Relaxed structures from a DFT study of these cases:
- MoCl5 adsorbed on a full inhibitor layer of 1-octanethiol (bound by OctSH → C8H17S* + ½ H2; 5.9 per nm²) on bare Mo(110)
- the reaction [C8H17S]* + MoCl5 → Cl* + [C8H17S]MoCl4* at a full inhibitor layer of 1-octanethiol (bound by OctSH → C8H17S* + ½ H2; 5.9 per nm²) on bare Mo(110)
- the reaction MoCl5 → MoCl4* + Cl* at a full inhibitor layer of 1-octanethiol (bound by OctSH → C8H17S* + ½ H2; 5.9 per nm²) on bare Mo(110)
- MoCl5 adsorbed on a full inhibitor layer of 1-octanethiol (bound by OctSH → C8H17S* + ½ H2; 5.9 per nm²), less one molecule per cell, on bare Mo(110)
- the reaction [C8H17S]* + MoCl5 → Cl* + [C8H17S]MoCl4* at a full inhibitor layer of 1-octanethiol (bound by OctSH → C8H17S* + ½ H2; 5.9 per nm²), less one molecule per cell, on bare Mo(110)
- the reaction MoCl5 → MoCl5* (between the inhibitors) at a full inhibitor layer of 1-octanethiol (bound by OctSH → C8H17S* + ½ H2; 5.9 per nm²), less one molecule per cell, on bare Mo(110)
- the reaction MoCl5 → MoCl4* + Cl* at a full inhibitor layer of 1-octanethiol (bound by OctSH → C8H17S* + ½ H2; 5.9 per nm²), less one molecule per cell, on bare Mo(110)

They can include metastable forms and reference structures, such as a clean host or a free molecule. Learned potentials proposed many of the starting structures, and made any amorphous part.

A slab (C64H136Mo88S8), relaxed in r2SCAN+rVV10 with the first 44 atoms held:
296
Lattice="12.9631 0 0 -6.1003 11.8623 0 0 0 32.5" pbc="T T F"
Mo 6.482 0 6
Mo 9.15 0.539 6
Mo 11.819 1.078 6
Mo 1.525 1.618 6
Mo 4.194 2.157 6
Mo 6.863 2.696 6
Mo 9.532 3.235 6
Mo -0.762 3.774 6
Mo 1.906 4.314 6
Mo 4.575 4.853 6
Mo 7.244 5.392 6
Mo -3.05 5.931 6
Mo -0.381 6.47 6
Mo 2.288 7.01 6
Mo 4.957 7.549 6
Mo 7.625 8.088 6
Mo -2.669 8.627 6
Mo 0 9.166 6
Mo 2.669 9.706 6
Mo 5.338 10.245 6
Mo -4.957 10.784 6
Mo -2.288 11.323 6
Mo 0 0 8.223
Mo 2.669 0.539 8.223
Mo 5.338 1.078 8.223
Mo 8.007 1.618 8.223
Mo 10.676 2.157 8.223
Mo 0.381 2.696 8.223
Mo 3.05 3.235 8.223
Mo 5.719 3.774 8.223
Mo 8.388 4.314 8.223
Mo -1.906 4.853 8.223
Mo 0.763 5.392 8.223
Mo 3.431 5.931 8.223
Mo 6.1 6.47 8.223
Mo 8.769 7.01 8.223
Mo -1.525 7.549 8.223
Mo 1.144 8.088 8.223
Mo 3.813 8.627 8.223
Mo 6.482 9.166 8.223
Mo -3.813 9.706 8.223
Mo -1.144 10.245 8.223
Mo 1.525 10.784 8.223
Mo 4.194 11.323 8.223
Mo 11.799 1.091 10.426
Mo 1.533 1.598 10.435
Mo 4.188 2.159 10.443
Mo 6.843 2.715 10.438
Mo 9.554 3.222 10.443
Mo 1.877 4.341 10.434
Mo 9.889 5.961 10.434
Mo 2.301 6.99 10.435
Mo 4.953 7.567 10.442
Mo -2.653 8.622 10.447
Mo 2.65 9.713 10.448
Mo -2.304 11.341 10.433
Mo 0.402 11.844 10.432
Mo 9.157 0.538 10.464
Mo -0.773 3.781 10.46
Mo 4.596 4.853 10.482
Mo 7.226 5.382 10.469
Mo -0.404 6.473 10.471
Mo 7.622 8.085 10.482
Mo 0.012 9.161 10.455
Mo 5.349 10.233 10.45
Mo -4.946 10.786 10.459
Mo 3.017 3.221 12.536
Mo 5.375 1.022 12.573
Mo 8.003 1.601 12.567
Mo 0.369 2.666 12.564
Mo 8.406 4.319 12.58
Mo -1.904 4.878 12.629
Mo 3.42 5.943 12.637
Mo 8.848 7.034 12.603
Mo 1.181 8.093 12.584
Mo 3.813 8.6 12.614
Mo -3.811 9.679 12.614
Mo -1.118 10.272 12.555
Mo 4.216 11.311 12.578
Mo -6.097 11.859 12.573
Mo 2.682 0.55 12.746
Mo 5.67 3.704 12.745
Mo 0.806 5.376 12.714
Mo 6.102 6.465 12.684
Mo -1.54 7.529 12.679
Mo 6.505 9.156 12.693
Mo 1.552 10.783 12.709
Mo 10.654 2.139 12.779
S 4.151 2.135 14.325
S -0.243 8.96 14.34
S 9.262 0.729 14.413
S -0.935 3.592 14.387
S 7.004 4.972 14.377
S -4.752 11.1 14.402
S 5.198 8.178 14.545
S 2.268 5.341 14.711
H 2.485 7.608 15.594
H 5.474 10.277 15.699
H 1.338 0.972 16.005
H 9.34 5.424 15.966
C 2.262 6.637 16.044
H 9.069 2.361 16.13
C 4.095 2.557 16.117
H 4.01 3.645 16.106
H -0.853 5.212 16.098
C 5.294 9.261 16.06
C -4.744 11.749 16.139
C 9.15 1.271 16.203
C -0.948 4.125 16.176
C 7.239 5.07 16.203
C -0.475 8.931 16.171
H 6.209 2.331 16.33
H 8.412 6.871 16.296
H -1.492 9.291 16.343
H 1.562 9.539 16.448
H 3.159 2.149 16.505
H 1.108 3.632 16.522
H 7.283 4.035 16.548
H 1.249 6.658 16.457
H -0.418 7.883 16.478
H 4.292 9.218 16.499
H -2.635 11.56 16.478
H 8.2 0.872 16.57
H 11.256 1.098 16.576
H -1.947 3.891 16.553
H 6.344 5.544 16.616
C 8.509 5.814 16.566
H 7.344 8.925 16.58
H 0.395 10.838 16.618
H -5.699 11.445 16.575
H 4.277 6.292 16.664
C 5.303 2.104 16.903
C 0.573 9.782 16.857
H 5.295 1.016 17.037
C 0.148 3.536 17.043
C 6.354 8.777 17.029
C -3.573 11.296 16.982
C 10.313 0.845 17.076
C 3.273 6.224 17.102
H -3.581 10.203 17.072
H -0.031 2.468 17.203
H 6.243 7.697 17.18
H 4.202 11.618 17.193
H 3.113 5.166 17.342
H -2.075 6.198 18
H 5.27 3.903 18.06
C 8.801 5.659 18.055
C 5.319 2.823 18.246
H 0.409 5.327 18.203
H 3.367 8.084 18.207
H 6.374 10.558 18.246
H 2.45 1.169 18.252
H 10.32 2.6 18.331
H 8.975 4.596 18.275
C 2.457 0.078 18.364
C 0.204 4.264 18.386
C 3.212 7.016 18.402
H -3.149 7.535 18.366
C 6.279 9.476 18.383
C 0.571 9.556 18.361
C 10.246 1.51 18.453
H 7.445 2.753 18.554
H 7.908 5.936 18.633
C -2.977 6.469 18.562
H 0.732 8.488 18.553
H 2.612 10.186 18.67
H 4.405 2.576 18.801
H 2.204 6.931 18.828
H 5.281 9.318 18.815
H -0.42 9.784 18.769
H -4.604 11.687 18.828
H 9.26 1.324 18.896
H 2.236 3.757 18.907
H -0.786 4.229 18.86
H -4.63 9.176 18.943
H -1.55 11.792 18.85
H 12.309 1.144 18.978
H 5.24 6.625 19.018
H 1.421 11.431 18.997
C 6.529 2.539 19.118
C 1.621 10.358 19.114
C -2.517 11.553 19.311
C 11.315 1.04 19.433
H 6.569 1.472 19.372
C 1.238 3.721 19.365
C 4.225 6.524 19.429
C 7.338 9.001 19.369
H 7.254 7.915 19.503
H -2.522 10.466 19.465
H 1.033 2.662 19.566
H 4.075 5.448 19.59
H 5.079 11.832 19.625
H 6.439 4.434 20.114
C -2.746 6.25 20.051
H -0.675 6.838 20.133
H -2.548 5.183 20.231
C 6.51 3.374 20.389
H 3.438 1.487 20.476
H 1.463 5.55 20.475
H -1.8 8.14 20.466
H 11.432 2.866 20.57
H 9.286 6.472 20.591
C -1.616 7.073 20.649
H 4.269 8.323 20.615
C 1.643 9.988 20.588
H 7.329 10.775 20.579
C 3.474 0.404 20.651
H 8.633 3.4 20.713
C 1.246 4.494 20.679
H 1.841 8.914 20.675
C 7.246 9.691 20.722
C 11.275 1.794 20.757
C 4.147 7.243 20.769
H 5.596 3.148 20.956
H 0.641 10.139 21.006
H 3.663 10.608 21.022
H 2.516 0.147 21.121
H 5.568 0.334 21.137
H 0.234 4.476 21.105
H 10.271 1.708 21.189
H 3.141 7.114 21.187
H 6.249 9.524 21.151
H 0.339 1.352 21.348
C 7.722 3.176 21.283
H 3.25 4.008 21.302
H -3.66 9.402 21.286
H 6.183 6.899 21.367
C 2.652 10.752 21.428
H 2.451 11.83 21.355
C 4.609 0.098 21.616
H 7.797 2.119 21.574
C 2.232 3.973 21.715
C -4.657 9.24 21.718
C -0.67 1.306 21.779
C 5.176 6.756 21.78
H -1.468 10.883 21.828
H 2.027 2.915 21.919
H 5.063 5.674 21.922
H 8.223 8.158 21.882
H 12.106 0.248 21.995
C -1.451 6.837 22.145
H 7.61 5.096 22.226
H -1.258 5.772 22.32
H 0.621 7.459 22.283
C 7.681 4.046 22.53
H -2.401 7.056 22.647
H -0.533 8.737 22.646
H 4.439 1.945 22.688
H 2.37 5.816 22.807
C -0.338 7.668 22.765
C 4.498 0.876 22.921
H -0.499 3.154 22.859
H 9.814 4.073 22.896
H 2.829 9.251 22.948
C 2.626 10.326 22.89
H -4.685 11.046 22.873
C 2.191 4.757 23.022
H 5.164 8.539 22.977
C -0.703 2.099 23.078
H 6.76 3.831 23.087
C 5.083 7.457 23.13
C -4.745 9.967 23.053
H 1.613 10.462 23.282
H 3.551 0.621 23.413
H 6.612 0.866 23.398
C 8.887 3.856 23.434
H 1.179 4.705 23.441
H 4.643 10.939 23.402
H 11.246 2.069 23.489
H 7.229 9.792 23.495
H 4.086 7.288 23.555
H -2.666 9.728 23.617
H 9.517 0.3 23.724
H 1.301 1.578 23.726
H 4.217 4.317 23.657
H 7.148 7.157 23.726
H 8.948 2.825 23.793
H -0.225 7.466 23.833
C 3.619 11.088 23.755
C 5.657 0.623 23.873
C -3.66 9.554 24.037
C 0.281 1.589 24.121
C 3.199 4.271 24.054
C 6.142 7 24.124
H -0.405 11.434 24.173
H 3.004 3.234 24.338
H 8.846 4.511 24.307
H 6.041 5.935 24.345
H -3.731 8.491 24.28
H 0.035 0.567 24.422
H 5.573 1.225 24.78
H 3.578 10.77 24.798
H 0.279 2.212 25.017
H 3.169 4.878 24.961
H -3.729 10.114 24.972
H 6.068 7.545 25.067

A slab (C64Cl5H136Mo89S8, net moment 0.7 μB), relaxed in r2SCAN+rVV10 with the first 44 atoms held:
302
Lattice="12.9631 0 0 -6.1003 11.8623 0 0 0 35" pbc="T T F"
Mo 6.482 0 6
Mo 9.15 0.539 6
Mo 11.819 1.078 6
Mo 1.525 1.618 6
Mo 4.194 2.157 6
Mo 6.863 2.696 6
Mo 9.532 3.235 6
Mo -0.762 3.774 6
Mo 1.906 4.314 6
Mo 4.575 4.853 6
Mo 7.244 5.392 6
Mo -3.05 5.931 6
Mo -0.381 6.47 6
Mo 2.288 7.01 6
Mo 4.957 7.549 6
Mo 7.625 8.088 6
Mo -2.669 8.627 6
Mo 0 9.166 6
Mo 2.669 9.706 6
Mo 5.338 10.245 6
Mo -4.957 10.784 6
Mo -2.288 11.323 6
Mo 0 0 8.223
Mo 2.669 0.539 8.223
Mo 5.338 1.078 8.223
Mo 8.007 1.618 8.223
Mo 10.676 2.157 8.223
Mo 0.381 2.696 8.223
Mo 3.05 3.235 8.223
Mo 5.719 3.774 8.223
Mo 8.388 4.314 8.223
Mo -1.906 4.853 8.223
Mo 0.763 5.392 8.223
Mo 3.431 5.931 8.223
Mo 6.1 6.47 8.223
Mo 8.769 7.01 8.223
Mo -1.525 7.549 8.223
Mo 1.144 8.088 8.223
Mo 3.813 8.627 8.223
Mo 6.482 9.166 8.223
Mo -3.813 9.706 8.223
Mo -1.144 10.245 8.223
Mo 1.525 10.784 8.223
Mo 4.194 11.323 8.223
Mo 9.175 0.554 10.414
Mo 4.163 2.133 10.437
Mo 6.839 2.719 10.401
Mo 9.548 3.245 10.447
Mo 1.874 4.329 10.444
Mo -3.06 5.967 10.446
Mo -0.386 6.478 10.415
Mo 2.303 6.989 10.431
Mo 4.956 7.556 10.43
Mo 2.647 9.722 10.412
Mo 5.34 10.228 10.417
Mo 0.381 11.828 10.432
Mo 11.839 1.109 10.502
Mo 1.524 1.605 10.472
Mo -0.776 3.788 10.453
Mo 4.586 4.852 10.487
Mo 7.239 5.389 10.485
Mo 7.61 8.1 10.496
Mo -2.668 8.644 10.469
Mo 0.01 9.147 10.478
Mo -4.955 10.804 10.476
Mo -2.297 11.307 10.465
Mo 5.416 1.047 12.487
Mo 8.023 1.63 12.521
Mo 3.021 3.247 12.541
Mo 3.82 8.605 12.514
Mo 8.364 4.316 12.594
Mo -1.856 4.839 12.569
Mo 0.832 5.411 12.596
Mo 1.165 8.109 12.596
Mo -3.858 9.69 12.616
Mo 1.608 10.883 12.629
Mo 4.232 11.295 12.562
Mo 6.777 11.798 12.565
Mo 10.6 2.151 12.745
Mo 5.635 3.664 12.7
Mo 3.428 5.949 12.695
Mo 6.126 6.402 12.69
Mo 8.903 6.987 12.713
Mo -1.485 7.477 12.686
Mo 6.468 9.075 12.743
Mo 0.401 2.662 12.789
Mo -1.121 10.156 12.814
Mo 2.756 0.584 12.892
S 4.286 2.172 14.324
S 9.203 0.704 14.379
S 6.775 4.793 14.418
S 0.679 9.669 14.411
S 0.932 1.004 14.456
S -1.303 3.528 14.477
S 4.945 7.95 14.491
S 2.165 5.089 14.649
Mo -2.91 8.62 14.833
Cl 7.76 9.57 14.879
Cl -2.264 10.965 14.925
Cl -0.972 7.244 15.047
Cl 8.995 6.532 15.184
H 5.194 9.988 15.771
H 2.757 7.085 15.905
H 8.867 2.36 16.041
C 4.72 9.033 16.015
H 7.66 1.084 16.143
C 8.733 1.28 16.095
C 3.942 2.483 16.119
C 2.123 6.226 16.13
H 3.637 9.184 16.054
C 0.824 10.325 16.131
H 1.822 10.755 16.15
H 2.856 2.402 16.188
H 4.194 3.534 16.24
H 10.079 4.014 16.176
H 5.25 5.162 16.206
C 6.336 5.253 16.151
H 6.589 6.31 16.187
H 1.094 6.57 16.223
H 0.088 11.132 16.164
H 12.354 1.01 16.25
C 0.473 1.148 16.258
C -1.856 3.655 16.255
H 0.692 2.187 16.526
H -1.131 5.607 16.619
H 11.119 2.644 16.66
H -5.237 10.999 16.885
H 2.245 0.18 17.001
H 5.713 1.629 17.022
H 0.044 4.355 16.969
H 8.13 4.493 17.047
H 4.295 0.599 17.126
C -1.014 4.622 17.058
H -0.238 8.711 17.106
C 1.165 0.148 17.16
H 10.544 0.78 17.172
C 4.628 1.638 17.174
H 6.34 8.317 17.231
C 9.46 0.665 17.273
H 6.723 3.466 17.306
C 7.055 4.507 17.253
C 5.249 8.407 17.285
Cl -2.949 8.805 17.322
C 0.63 9.351 17.274
H 3.183 11.449 17.317
H 2.081 4.498 17.406
H 3.637 5.288 17.35
C 2.56 5.484 17.38
H 4.85 7.39 17.38
H 1.51 8.705 17.36
C 4.286 2.244 18.537
C -1.404 4.695 18.534
H 7.251 6.226 18.522
C 4.857 9.2 18.53
H 3.767 9.347 18.538
H 5.3 10.203 18.49
H -0.567 10.62 18.509
C 0.873 0.353 18.646
H 7.884 1.325 18.578
C 8.983 1.315 18.571
H 3.201 2.409 18.583
H 9.288 2.369 18.583
H 4.735 3.242 18.607
H 10.468 4.76 18.628
C 6.802 5.227 18.577
C 0.412 10.13 18.568
H 5.721 5.388 18.694
C 2.229 6.225 18.668
H 1.16 6.465 18.686
H 2.755 7.187 18.688
H 1.158 10.931 18.656
H -0.211 0.41 18.816
H -1.022 5.641 18.938
H 1.283 1.311 18.991
H 11.622 2.604 19.093
H 0.206 3.419 19.132
H -5.115 10.131 19.142
H -3.584 10.937 19.168
C -0.859 3.549 19.371
C -4.634 11.067 19.453
H 4.2 0.444 19.716
H 5.775 1.213 19.719
C 4.697 1.421 19.749
H -0.258 8.445 19.722
C 9.474 0.616 19.832
H 10.572 0.598 19.846
H 6.921 3.481 19.837
H 8.41 4.405 19.758
C 7.319 4.504 19.812
H 4.879 7.475 19.813
H 6.371 8.392 19.828
C 5.279 8.497 19.815
C 0.471 9.26 19.815
H 3.057 11.428 19.812
H 2.071 4.458 19.885
H 3.665 5.179 19.889
C 2.594 5.423 19.91
H 1.459 8.787 19.88
C -0.998 3.767 20.871
H 7.857 1.335 21.048
C 4.344 2.135 21.048
H 3.272 2.379 21.042
C -4.733 11.21 20.964
C 8.953 1.278 21.1
H 9.3 2.318 21.137
H 4.865 3.1 21.082
H 10.905 3.88 21.133
H -0.519 4.718 21.143
C 6.931 5.23 21.095
H 5.839 5.348 21.118
H 7.339 6.249 21.073
C 4.818 9.209 21.078
H 3.722 9.295 21.068
C 0.206 10.046 21.09
H 5.196 10.239 21.079
H -0.81 10.457 21.058
H 0.878 10.915 21.124
C 2.265 6.138 21.211
H 1.201 6.405 21.221
H 2.811 7.09 21.25
H 1.865 0.273 21.286
H -4.59 9.096 21.323
H -5.784 11.314 21.266
H -0.828 1.684 21.379
H 0.685 2.558 21.433
H -3.057 9.932 21.395
C -0.381 2.639 21.684
C -4.114 10.019 21.683
H 4.1 0.406 22.307
H 5.725 1.055 22.3
C 4.667 1.346 22.308
H -0.272 8.351 22.334
H 2.906 11.386 22.349
H 10.448 0.513 22.45
C 9.353 0.565 22.384
H 7.023 3.492 22.362
H 2.058 4.359 22.401
C 7.38 4.53 22.369
H 8.477 4.47 22.389
H 3.664 5.055 22.435
C 2.597 5.315 22.446
H 4.886 7.473 22.353
H 6.353 8.429 22.368
C 5.258 8.507 22.356
H 1.411 8.834 22.397
C 0.388 9.23 22.362
C -0.531 2.805 23.19
C -4.219 10.08 23.2
H 11.366 2.869 23.44
H -0.09 3.763 23.494
H 7.691 10.188 23.486
C 8.804 1.241 23.632
H 7.709 1.281 23.564
C 4.361 2.127 23.579
H 3.312 2.444 23.56
H 4.947 3.053 23.576
C 6.886 5.227 23.63
H 5.79 5.281 23.599
H 7.231 6.266 23.627
H 8.818 7.943 23.55
H -2.572 8.731 23.607
C 4.789 9.208 23.623
H 3.693 9.275 23.613
C 0.117 10.034 23.627
H 5.148 10.244 23.615
H -0.914 10.405 23.605
H 0.753 10.927 23.622
H -3.716 10.985 23.563
H -0.331 0.706 23.7
H 1.183 1.598 23.746
H 9.134 2.285 23.652
C 2.262 6.022 23.752
H 1.193 6.269 23.764
H 2.789 6.983 23.783
C -3.625 8.85 23.873
C 0.115 1.668 23.969
H 4.026 0.445 24.91
C 9.215 0.547 24.923
H 5.684 1.039 24.914
C 4.637 1.35 24.858
C 7.33 4.54 24.913
H 4.886 7.484 24.937
H -0.29 8.361 24.947
C 5.253 8.513 24.895
H 6.345 8.473 24.94
C 0.354 9.243 24.905
H 2.767 11.372 24.94
H 10.303 0.53 25.027
H 0.006 1.797 25.047
H 6.968 3.509 24.954
H 2.079 4.249 24.988
H 8.42 4.508 24.982
H 3.686 4.968 25.004
C 2.618 5.2 24.983
H -3.691 8.905 24.961
H 1.389 8.895 24.964
H 4.419 1.95 25.744
H 8.803 1.051 25.799
H 6.955 5.061 25.797
H 4.9 9.031 25.788
H 0.152 9.846 25.793
H 2.372 5.729 25.905

A slab (C64Cl5H136Mo89S8, net moment 0.8 μB), relaxed in r2SCAN+rVV10 with the first 44 atoms held:
302
Lattice="12.9631 0 0 -6.1003 11.8623 0 0 0 35" pbc="T T F"
Mo 6.482 0 6
Mo 9.15 0.539 6
Mo 11.819 1.078 6
Mo 1.525 1.618 6
Mo 4.194 2.157 6
Mo 6.863 2.696 6
Mo 9.532 3.235 6
Mo -0.762 3.774 6
Mo 1.906 4.314 6
Mo 4.575 4.853 6
Mo 7.244 5.392 6
Mo -3.05 5.931 6
Mo -0.381 6.47 6
Mo 2.288 7.01 6
Mo 4.957 7.549 6
Mo 7.625 8.088 6
Mo -2.669 8.627 6
Mo 0 9.166 6
Mo 2.669 9.706 6
Mo 5.338 10.245 6
Mo -4.957 10.784 6
Mo -2.288 11.323 6
Mo 0 0 8.223
Mo 2.669 0.539 8.223
Mo 5.338 1.078 8.223
Mo 8.007 1.618 8.223
Mo 10.676 2.157 8.223
Mo 0.381 2.696 8.223
Mo 3.05 3.235 8.223
Mo 5.719 3.774 8.223
Mo 8.388 4.314 8.223
Mo -1.906 4.853 8.223
Mo 0.763 5.392 8.223
Mo 3.431 5.931 8.223
Mo 6.1 6.47 8.223
Mo 8.769 7.01 8.223
Mo -1.525 7.549 8.223
Mo 1.144 8.088 8.223
Mo 3.813 8.627 8.223
Mo 6.482 9.166 8.223
Mo -3.813 9.706 8.223
Mo -1.144 10.245 8.223
Mo 1.525 10.784 8.223
Mo 4.194 11.323 8.223
Mo 9.139 0.561 10.412
Mo 11.799 1.086 10.443
Mo 9.535 3.222 10.411
Mo -0.755 3.797 10.43
Mo 7.26 5.403 10.399
Mo 2.259 6.962 10.435
Mo 4.952 7.585 10.375
Mo 2.662 9.711 10.419
Mo 0.351 11.845 10.45
Mo 1.518 1.622 10.454
Mo 4.224 2.17 10.512
Mo 6.841 2.698 10.45
Mo 1.92 4.3 10.464
Mo 4.572 4.827 10.473
Mo -3.046 5.944 10.455
Mo -0.384 6.446 10.451
Mo 7.646 8.108 10.466
Mo -2.67 8.646 10.473
Mo -0.011 9.134 10.49
Mo 5.337 10.277 10.489
Mo -4.973 10.778 10.499
Mo -2.288 11.286 10.483
Mo 8.437 4.287 12.541
Mo 6.051 6.544 12.528
Mo 3.717 8.531 12.501
Mo 1.582 10.855 12.539
Mo 2.645 0.498 12.57
Mo 8.004 1.58 12.608
Mo 10.683 2.156 12.618
Mo 0.377 2.651 12.581
Mo -1.962 4.734 12.589
Mo 3.489 5.981 12.601
Mo 8.736 6.946 12.596
Mo 1.145 8.098 12.615
Mo -0.008 0.073 12.74
Mo 5.36 1.132 12.728
Mo 5.848 3.923 12.651
Mo -1.565 7.429 12.674
Mo 4.178 11.298 12.654
Mo 3.057 3.167 12.842
Mo 0.825 5.414 12.79
Mo 6.452 9.13 12.759
Mo -3.885 9.676 12.787
Mo -1.042 10.17 12.831
S 7.303 5.562 14.303
S 4.864 2.792 14.426
S -0.936 5.814 14.431
S 4.572 9.646 14.37
S 0.752 9.763 14.479
S 9.368 1.409 14.596
S 1.58 2.09 14.607
Cl -2.206 8.808 14.577
S 2.453 5.386 14.666
Cl -1.93 11.748 14.688
Mo -4.424 11.516 14.845
Cl 7.781 9.062 14.925
Cl 12.343 0.079 15.281
H 2.972 7.551 15.591
H 10.07 3.438 15.748
H 0.757 3.922 15.845
H 8.328 3.134 15.911
H 6.139 6.827 15.923
H 0.124 11.547 15.932
H -0.261 2.484 16.015
C 9.319 2.675 15.969
C 6.729 5.914 16.038
C 2.421 6.702 15.988
C 0.759 2.864 16.09
H 1.378 6.993 16.127
C 4.07 9.91 16.13
C 0.791 10.7 16.087
C 4.529 2.767 16.22
C -1.267 6.368 16.168
H -2.353 6.484 16.206
H -0.821 7.363 16.228
H 3.111 9.403 16.235
H 3.905 10.99 16.153
H 1.804 11.089 16.176
H 3.791 1.969 16.307
H 6.051 5.09 16.265
H 4.015 3.715 16.393
H 8.392 6.98 16.868
H 6.193 1.621 17.006
H 6.05 9.805 17.006
H 8.504 5.227 17.057
H 4.116 6.027 17.123
C 7.812 6.076 17.083
H -0.643 9.499 17.147
C 5.635 2.536 17.231
H 6.358 3.357 17.233
H -1.216 4.495 17.235
H 0.317 5.348 17.217
C 5.026 9.499 17.229
H 10.56 1.538 17.297
H 2.151 1.762 17.309
C 9.553 1.975 17.294
C -0.765 5.49 17.291
C 3.03 6.116 17.25
H 5.023 8.408 17.343
C 0.378 9.872 17.285
Cl -3.855 11.096 17.259
H 8.854 1.132 17.379
C 1.398 2.543 17.428
H 2.659 5.093 17.368
H 1.037 9 17.376
H 1.925 3.426 17.805
H 0.047 1.069 18.215
H 6.408 6.983 18.433
H 4.701 11.255 18.42
C 0.451 2.044 18.514
C 9.379 2.874 18.514
H 8.37 3.305 18.513
H 10.072 3.723 18.458
C 7.169 6.193 18.465
C 2.726 6.86 18.545
H 3.122 7.881 18.511
C 4.554 10.173 18.519
H 4.32 1.522 18.591
C 4.934 2.431 18.589
H -0.397 2.727 18.635
C -1.085 6.146 18.633
H 3.469 10.028 18.631
C 0.449 10.7 18.568
H 1.4 11.249 18.594
H -0.347 11.454 18.552
H 4.222 3.263 18.672
H 6.631 5.263 18.694
H -2.167 6.298 18.717
H 1.64 6.956 18.661
H -0.64 7.149 18.657
H 8.668 7.444 19.337
H 4.389 6.042 19.648
C 8.146 6.514 19.589
H 2.028 1.188 19.676
H 2.922 5.089 19.747
H 0.493 5.163 19.725
H 8.909 5.728 19.657
H 6.317 9.899 19.725
H 8.924 1.252 19.847
H 6.553 1.64 19.793
H 10.618 1.698 19.818
C 1.219 1.915 19.822
C 9.603 2.115 19.815
C 5.816 2.452 19.826
H -1.051 4.348 19.816
C -0.586 5.341 19.825
C 3.298 6.122 19.751
H 5.156 8.584 19.828
H 1.122 9.088 19.82
H -0.621 9.318 19.828
C 5.243 9.677 19.779
C 0.336 9.856 19.831
H 6.388 3.388 19.858
H 1.708 2.876 20.039
H 6.607 7.359 20.814
H -0.074 0.539 20.864
C 7.44 6.657 20.933
C 0.393 1.518 21.033
C 4.636 10.281 21.039
H 4.694 11.375 20.989
H 4.423 1.382 21.065
C 4.965 2.337 21.085
C 9.398 2.957 21.068
H 4.19 3.113 21.06
H 8.39 3.391 21.058
H 10.092 3.808 21.059
C 2.961 6.767 21.086
H 3.333 7.799 21.099
H -3.152 8.335 21.058
H 3.563 10.043 21.065
C 0.455 10.672 21.111
H 1.366 11.286 21.066
H -0.43 2.234 21.161
H 6.99 5.693 21.204
C -0.873 6.009 21.162
H 1.871 6.838 21.191
H -0.413 7.006 21.181
H -0.383 11.378 21.173
H -1.953 6.176 21.256
H -4.66 9.172 21.345
C -3.944 8.478 21.801
C 8.32 7.148 22.081
H 2 0.707 22.213
H 4.627 5.941 22.173
C 1.226 1.48 22.308
H -0.849 4.204 22.335
H 0.698 5.019 22.254
H 3.164 4.979 22.27
C 3.536 6.013 22.279
H 9.068 6.385 22.334
H 1.351 9.134 22.32
C 5.284 9.801 22.331
H 8.897 1.31 22.357
H 6.551 1.713 22.406
H 10.598 1.724 22.359
C 9.591 2.161 22.352
H 1.764 2.432 22.412
C 5.74 2.454 22.387
H 6.226 3.438 22.435
C -0.381 5.198 22.353
H 5.299 8.702 22.351
H -0.4 9.181 22.407
C 0.493 9.818 22.37
H 6.337 10.113 22.351
H -2.835 10.043 22.832
H 7.694 7.261 22.975
C -3.351 9.106 23.056
H -0.152 0.297 23.455
H -2.63 8.433 23.529
H 4.527 11.411 23.537
C 0.409 1.231 23.567
H 4.366 1.289 23.557
C 4.855 2.269 23.612
H 4.044 3.006 23.578
C 9.39 2.983 23.618
H 8.383 3.416 23.609
H 10.084 3.832 23.611
C 3.198 6.661 23.614
H 3.533 7.704 23.598
H 3.533 9.974 23.559
C 4.575 10.317 23.576
H 1.454 11.296 23.596
H -0.34 2.026 23.663
C -0.663 5.861 23.694
H 2.108 6.698 23.73
H -0.197 6.854 23.708
C 0.577 10.638 23.65
H -0.294 11.3 23.71
H -1.742 6.035 23.79
H -4.132 9.32 23.791
H 4.911 5.912 24.709
H 1.991 0.363 24.769
C 1.26 1.174 24.828
H 0.903 4.835 24.786
C 3.822 5.943 24.802
H 8.902 1.314 24.912
H 10.604 1.766 24.944
C 9.587 2.165 24.887
C 5.613 2.396 24.925
H -0.679 4.071 24.919
H 3.471 4.91 24.868
C -0.168 5.037 24.874
H 5.29 8.784 24.934
H 1.529 9.118 24.871
C 0.656 9.777 24.903
C 5.246 9.875 24.868
H 6.272 10.248 24.923
H 6.409 1.648 24.989
H 1.814 2.106 24.966
H 6.08 3.381 25.014
H -0.23 9.143 24.996
H 0.651 1.012 25.72
H 3.58 6.437 25.745
H 4.711 10.242 25.747
H 4.956 2.26 25.786
H 9.411 2.761 25.785
H -0.334 5.547 25.824
H 0.728 10.383 25.807
